Relaxed crystal structures

Ca2Ni6As5 (I4/mmm), relaxed in r2SCAN:
{"group": "I4/mmm", "cell": {"a": 4.01, "c": 25.119}, "sites": [["Ca", "4e", 0, 0, 0.1511], ["Ni", "4d", 0, 0.5, 0.25], ["Ni", "8g", 0, 0.5, 0.0516], ["As", "2a", 0, 0, 0], ["As", "4e", 0, 0, 0.2977], ["As", "4e", 0, 0, 0.4016]]}

MgNi5As2 (I4/mmm), relaxed in r2SCAN:
{"group": "I4/mmm", "cell": {"a": 4.384, "c": 10.362}, "sites": [["Mg", "2a", 0, 0, 0], ["Ni", "2b", 0, 0, 0.5], ["Ni", "8g", 0, 0.5, 0.128], ["As", "4e", 0, 0, 0.2738]]}

CaNi2GeAs (I4mm), relaxed in r2SCAN:
{"group": "I4mm", "cell": {"a": 4.044, "c": 9.935}, "sites": [["Ca", "2a", 0, 0, 0], ["Ni", "4b", 0, 0.5, 0.2491], ["Ge", "2a", 0, 0, 0.3674], ["As", "2a", 0, 0, 0.6292]]}

NiAs3 (Im-3), relaxed in r2SCAN:
{"group": "Im-3", "cell": {"a": 8.335}, "sites": [["Ni", "8c", 0.25, 0.25, 0.25], ["As", "24g", 0, 0.1501, 0.3471]]}

Ni5SnAs2 (Immm), relaxed in r2SCAN:
{"group": "Immm", "cell": {"a": 3.694, "b": 5.196, "c": 11.173}, "sites": [["Ni", "2a", 0, 0, 0], ["Ni", "8l", 0, 0.2587, 0.3779], ["Sn", "2d", 0.5, 0, 0.5], ["As", "4i", 0, 0, 0.2086]]}

Ni5SnAs2 (I4/mmm), relaxed in r2SCAN:
{"group": "I4/mmm", "cell": {"a": 3.618, "c": 18.984}, "sites": [["Sn", "2a", 0, 0, 0], ["Ni", "2b", 0, 0, 0.5], ["Ni", "8g", 0, 0.5, 0.1005], ["As", "4e", 0, 0, 0.3239]]}

Ni5SnAs2 (I4/mmm), relaxed in r2SCAN:
{"group": "I4/mmm", "cell": {"a": 4.28, "c": 11.533}, "sites": [["Sn", "2a", 0, 0, 0], ["Ni", "2b", 0, 0, 0.5], ["Ni", "8g", 0, 0.5, 0.1306], ["As", "4e", 0, 0, 0.2884]]}
